Relaxed surfaces of SrSnO3 (I4/mcm)

Miller indices refer to the conventional cell with roughly a = 5.7 Å, c = 8.3 Å. A slab's termination, or an adsorbate's site, needn't be the most stable one. Unless it was free, the lattice is the bulk crystal's, which may come from another functional.

A (100) slab with NH3 added as an adsorbate (3 H, 1 N, 18 O, 6 Sn and 6 Sr atoms), relaxed in r2SCAN with the first 18 atoms held:
34
Lattice="5.6753 0 0 0 8.2249 0 0 0 23.3211" pbc="T T F"
O 1.096 0 6.444
O 4.579 4.112 6.444
Sr 0 2.056 7.411
Sr 0 6.169 7.411
Sn 2.688 0 7.56
O 2.838 2.056 7.586
Sn 2.987 4.112 7.56
O 2.838 6.169 7.586
O 4.516 0 8.57
O 1.159 4.112 8.57
O 1.715 0 9.288
O 3.961 4.112 9.288
Sn 0 0 10.411
O 0 2.056 10.411
Sr 2.838 2.056 10.411
Sn 0 4.112 10.411
O 0 6.169 10.411
Sr 2.838 6.169 10.411
O 1.729 4.111 11.402
O 3.969 0 11.462
O 1.189 0.004 12.175
O 4.527 4.115 12.205
O 2.905 2.071 13.182
Sr 5.66 2.053 13.233
Sn 2.686 4.111 13.168
O 2.893 6.151 13.174
Sr 5.664 6.167 13.232
Sn 2.976 8.222 13.265
O 1.094 4.106 14.293
O 4.66 8.219 14.318
H 0.631 8.223 15.078
N 1.671 0.003 15.187
H 1.95 0.833 15.702
H 1.965 7.427 15.737

A (100) slab (18 O, 6 Sn and 6 Sr atoms), relaxed in r2SCAN with the first 18 atoms held:
30
Lattice="5.6753 0 0 0 8.2249 0 0 0 23.3211" pbc="T T F"
O 1.096 0 6.444
O 4.579 4.112 6.444
Sr 0 2.056 7.411
Sr 0 6.169 7.411
Sn 2.688 0 7.56
O 2.838 2.056 7.586
Sn 2.987 4.112 7.56
O 2.838 6.169 7.586
O 4.516 0 8.57
O 1.159 4.112 8.57
O 1.715 0 9.288
O 3.961 4.112 9.288
Sn 0 0 10.411
O 0 2.056 10.411
Sr 2.838 2.056 10.411
Sn 0 4.112 10.411
O 0 6.169 10.411
Sr 2.838 6.169 10.411
O 3.936 0 11.385
O 1.738 4.112 11.384
O 1.139 0 12.25
O 4.53 4.112 12.247
Sn 2.994 0 13.158
O 2.837 2.056 13.154
Sn 2.675 4.112 13.158
O 2.835 6.168 13.152
Sr 5.67 2.055 13.382
Sr 5.671 6.169 13.381
O 1.105 4.112 14.298
O 4.562 8.223 14.299
